Relaxed structures: amorphous Al0.5La0.5O0.91N0.39 on 4H-SiC

The learned potential PET-MAD made the insulator by melting and quenching. DFT then relaxed each cell, the stacks only partly.

A periodic stack with two interfaces, and hydrogen caps where the channel is cut (Al22C120H24La22N20O48Si120), relaxed in r2SCAN:
376
Lattice="9.2284 5.328 0 -9.2284 5.328 0 0 0 46.6804" pbc="T T T"
Si 3.057 5.376 0.021
Si -1.539 7.98 0.021
Si 1.559 8.001 0.016
Si -1.519 2.657 0.084
Si 4.599 2.667 0.076
Si -6.17 5.337 0.092
Si 4.622 7.971 0.1
C 0.015 1.764 0.63
C 3.061 1.785 0.645
C -1.539 4.443 0.597
C 7.69 4.445 0.557
C 1.538 4.45 0.6
C 4.616 4.465 0.576
C -3.078 7.09 0.644
C 0.015 7.103 0.581
C 6.172 7.081 0.634
C -4.614 4.445 0.651
C 3.068 7.12 0.684
C 1.541 9.756 0.663
Si 0.004 1.771 2.515
Si 3.07 1.779 2.53
Si -4.61 4.443 2.53
Si -1.539 4.444 2.501
Si 1.536 4.441 2.497
Si 4.621 4.449 2.493
Si 7.686 4.446 2.479
Si -3.075 7.096 2.521
Si 0.006 7.102 2.495
Si 3.07 7.107 2.543
Si 6.158 7.09 2.518
Si 1.535 9.762 2.533
C -1.538 0.888 3.142
C 1.538 0.888 3.142
C -6.152 3.552 3.142
C -3.076 3.552 3.142
C 0 3.552 3.142
C 3.076 3.552 3.142
C 6.152 3.552 3.142
C -4.614 6.216 3.142
C -1.538 6.216 3.142
C 1.538 6.216 3.142
C 4.614 6.216 3.142
C 0 8.88 3.142
Si -1.538 0.888 5.036
Si 1.538 0.888 5.036
Si -6.152 3.552 5.036
Si -3.076 3.552 5.036
Si 0 3.552 5.036
Si 3.076 3.552 5.036
Si 6.152 3.552 5.036
Si -4.614 6.216 5.036
Si -1.538 6.216 5.036
Si 1.538 6.216 5.036
Si 4.614 6.216 5.036
Si 0 8.88 5.036
C -3.076 1.776 5.666
C 0 1.776 5.666
C 3.076 1.776 5.666
C -7.69 4.44 5.666
C -4.614 4.44 5.666
C -1.538 4.44 5.666
C 1.538 4.44 5.666
C 4.614 4.44 5.666
C 7.69 4.44 5.666
C -3.076 7.104 5.666
C 0 7.104 5.666
C 3.076 7.104 5.666
Si -3.076 1.776 7.554
Si 0 1.776 7.554
Si 3.076 1.776 7.554
Si -7.69 4.44 7.554
Si -4.614 4.44 7.554
Si -1.538 4.44 7.554
Si 1.538 4.44 7.554
Si 4.614 4.44 7.554
Si 7.69 4.44 7.554
Si -3.076 7.104 7.554
Si 0 7.104 7.554
Si 3.076 7.104 7.554
C 0 0 8.178
C -4.614 2.664 8.178
C -1.538 2.664 8.178
C 1.538 2.664 8.178
C 4.614 2.664 8.178
C -6.152 5.328 8.178
C -3.076 5.328 8.178
C 0 5.328 8.178
C 3.076 5.328 8.178
C 6.152 5.328 8.178
C -1.538 7.992 8.178
C 1.538 7.992 8.178
Si 0 0 10.071
Si -4.614 2.664 10.071
Si -1.538 2.664 10.071
Si 1.538 2.664 10.071
Si 4.614 2.664 10.071
Si -6.152 5.328 10.071
Si -3.076 5.328 10.071
Si 0 5.328 10.071
Si 3.076 5.328 10.071
Si 6.152 5.328 10.071
Si -1.538 7.992 10.071
Si 1.538 7.992 10.071
C -3.076 1.776 10.702
C 0 1.776 10.702
C 3.076 1.776 10.702
C -7.69 4.44 10.702
C -4.614 4.44 10.702
C -1.538 4.44 10.702
C 1.538 4.44 10.702
C 4.614 4.44 10.702
C 7.69 4.44 10.702
C -3.076 7.104 10.702
C 0 7.104 10.702
C 3.076 7.104 10.702
H -3.076 1.776 11.772
H 0 1.776 11.772
H 3.076 1.776 11.772
H -7.69 4.44 11.772
H -4.614 4.44 11.772
H -1.538 4.44 11.772
H 1.538 4.44 11.772
H 4.614 4.44 11.772
H 7.69 4.44 11.772
H -3.076 7.104 11.772
H 0 7.104 11.772
H 3.076 7.104 11.772
H -3.076 1.776 15.632
H 0 1.776 15.632
H 3.076 1.776 15.632
H -7.69 4.44 15.632
H -4.614 4.44 15.632
H -1.538 4.44 15.632
H 1.538 4.44 15.632
H 4.614 4.44 15.632
H 7.69 4.44 15.632
H -3.076 7.104 15.632
H 0 7.104 15.632
H 3.076 7.104 15.632
C -3.076 1.776 16.702
C 0 1.776 16.702
C 3.076 1.776 16.702
C -7.69 4.44 16.702
C -4.614 4.44 16.702
C -1.538 4.44 16.702
C 1.538 4.44 16.702
C 4.614 4.44 16.702
C 7.69 4.44 16.702
C -3.076 7.104 16.702
C 0 7.104 16.702
C 3.076 7.104 16.702
Si 0 0 17.333
Si -4.614 2.664 17.333
Si -1.538 2.664 17.333
Si 1.538 2.664 17.333
Si 4.614 2.664 17.333
Si -6.152 5.328 17.333
Si -3.076 5.328 17.333
Si 0 5.328 17.333
Si 3.076 5.328 17.333
Si 6.152 5.328 17.333
Si -1.538 7.992 17.333
Si 1.538 7.992 17.333
C 0 0 19.227
C -4.614 2.664 19.227
C -1.538 2.664 19.227
C 1.538 2.664 19.227
C 4.614 2.664 19.227
C -6.152 5.328 19.227
C -3.076 5.328 19.227
C 0 5.328 19.227
C 3.076 5.328 19.227
C 6.152 5.328 19.227
C -1.538 7.992 19.227
C 1.538 7.992 19.227
Si -3.076 1.776 19.85
Si 0 1.776 19.85
Si 3.076 1.776 19.85
Si -7.69 4.44 19.85
Si -4.614 4.44 19.85
Si -1.538 4.44 19.85
Si 1.538 4.44 19.85
Si 4.614 4.44 19.85
Si 7.69 4.44 19.85
Si -3.076 7.104 19.85
Si 0 7.104 19.85
Si 3.076 7.104 19.85
C -3.076 1.776 21.738
C 0 1.776 21.738
C 3.076 1.776 21.738
C -7.69 4.44 21.738
C -4.614 4.44 21.738
C -1.538 4.44 21.738
C 1.538 4.44 21.738
C 4.614 4.44 21.738
C 7.69 4.44 21.738
C -3.076 7.104 21.738
C 0 7.104 21.738
C 3.076 7.104 21.738
Si -1.538 0.888 22.369
Si 1.538 0.888 22.369
Si -6.152 3.552 22.369
Si -3.076 3.552 22.369
Si 0 3.552 22.369
Si 3.076 3.552 22.369
Si 6.152 3.552 22.369
Si -4.614 6.216 22.369
Si -1.538 6.216 22.369
Si 1.538 6.216 22.369
Si 4.614 6.216 22.369
Si 0 8.88 22.369
C -1.538 0.888 24.262
C 1.538 0.888 24.262
C -6.152 3.552 24.262
C -3.076 3.552 24.262
C 0 3.552 24.262
C 3.076 3.552 24.262
C 6.152 3.552 24.262
C -4.614 6.216 24.262
C -1.538 6.216 24.262
C 1.538 6.216 24.262
C 4.614 6.216 24.262
C 0 8.88 24.262
Si 0 1.77 24.896
Si 3.075 1.791 24.879
Si -4.6 4.441 24.862
Si -1.544 4.439 24.898
Si 1.542 4.425 24.88
Si 4.623 4.438 24.924
Si 7.681 4.439 24.946
Si -3.079 7.102 24.918
Si -0.001 7.106 24.883
Si 3.074 7.105 24.852
Si 6.155 7.096 24.916
Si 1.528 9.766 24.857
C -4.592 4.447 26.729
C 3.071 7.112 26.718
C 1.532 9.763 26.734
C -0.003 1.754 26.78
C 3.071 1.801 26.758
C -1.542 4.438 26.789
C 1.549 4.407 26.751
C 4.617 4.444 26.841
C -3.089 7.093 26.824
C 0.004 7.101 26.771
C 6.151 7.101 26.829
C -1.556 9.751 26.883
Si -6.132 5.344 27.216
Si -4.62 2.686 27.322
Si 3.054 5.333 27.325
Si 1.536 7.991 27.298
Si 1.523 2.646 27.45
Si -1.525 2.664 27.39
Si 0.026 5.306 27.357
Si 0.002 10.631 27.446
Si 4.599 2.664 27.451
Si -3.071 5.315 27.47
Si -1.542 7.94 27.466
Si 6.127 5.336 27.641
O -6.161 5.32 28.848
O 0.135 5.283 28.939
O -1.404 2.593 29.046
O 2.971 5.571 28.952
O 4.438 8.036 28.974
O 1.71 8.123 29.037
O 1.409 2.547 29.096
O 4.49 2.609 29.11
O -3.16 5.262 29.118
O -1.5 7.767 29.096
N -9.045 5.3 29.201
N 6.073 5.386 29.364
Al -7.476 4.498 29.668
Al 3.076 7.155 29.686
Al -0.014 1.738 29.793
La -4.82 6.112 30.489
La -1.612 9.377 30.628
La -3.189 2.123 30.686
La 3.789 4.347 30.829
La -0.705 5.645 30.844
O -6.624 4.602 31.189
O 3.648 6.881 31.299
O -0.736 1.465 31.434
N 1.456 4.88 31.794
O -2.029 4.001 31.971
O -0.112 7.779 32.028
O 3.071 2.381 32.112
O 5.828 3.926 32.291
Al -1.214 2.653 32.865
Al 1.777 3.528 32.961
La -7.74 5.302 33.092
La 1.714 6.772 33.105
N -2.801 1.878 33.544
N 0.356 2.73 33.747
La 7.004 5.103 34.109
La -4.294 3.671 34.222
O 2.59 8.682 34.166
La -4.809 7.687 34.265
O 2.821 4.199 34.371
N -6.595 6.309 34.66
Al 1.051 1.804 35.137
O -0.075 0.329 35.185
O -3.652 5.736 35.185
O 0.879 6.492 35.549
O -2.869 8.46 35.493
La -1.54 6.397 36.242
N -4.864 3.538 36.517
La 2.07 8.529 36.525
La 2.028 4.78 36.554
O 7.025 5.481 36.59
Al -0.532 0.728 36.948
N 0.917 2.318 36.864
Al -4.321 5.276 36.94
Al 6.486 3.883 37.082
O -2.702 5.285 37.632
O -8.378 5.049 37.722
O 2.889 6.543 37.708
La 5.308 6.946 37.67
O -1.492 8.219 37.848
N -5.454 6.474 37.878
Al 1.968 1.183 37.972
N 5.049 4.14 38.145
O -1.388 1.924 38.225
Al 0.09 2.879 38.4
O 0.244 4.624 38.528
Al -4.706 7.845 38.849
N 1.072 1.757 39.575
Al -1.749 8.001 39.611
O -3.302 7.171 39.823
Al 5.508 4.743 39.942
N 5.166 6.599 40.016
Al -0.428 5.231 40.086
O -0.374 7.014 40.107
O 2.677 8.592 40.062
La 0.738 9.777 40.197
La 2.674 6.258 40.333
N 7.374 4.405 40.427
N 4.11 3.63 40.731
O -1.801 4.301 40.719
La -1.774 1.794 40.752
La -4.629 3.986 41.089
O 0.843 4.766 41.292
Al -4.133 7.447 41.377
La 1.907 2.535 41.493
O -5.321 6.153 41.578
O 0.838 9.577 42.496
N -0.208 2.07 42.602
O 3.344 6.384 42.623
O -3.068 2.842 42.755
N -3.15 7.896 42.786
La -1.043 4.408 43.131
O -5.893 3.765 43.185
La -1.369 9.466 43.223
La 4.247 4.377 43.472
Al -7.505 4.395 44.042
Al 3.141 7.273 44.123
Al 0.103 1.701 44.332
Al -3.059 1.935 44.273
Al -4.731 4.37 44.419
Al -3.177 7.119 44.385
N 6.15 5.456 44.724
N -8.983 5.294 44.919
N -3.234 5.343 44.859
O 1.444 2.633 45.024
O -0.055 5.286 44.979
O 1.731 8.101 45
O -1.479 2.524 45.066
N -4.575 2.645 45.068
O -6.168 5.235 45.109
O 3.033 5.636 45.079
O -4.594 7.949 45.119
O -1.694 7.885 45.069
Si 6.161 5.331 46.501
Si -3.084 5.313 46.626
Si 0.002 5.323 46.583
Si 0.04 10.627 46.632
Si 1.541 2.682 46.663
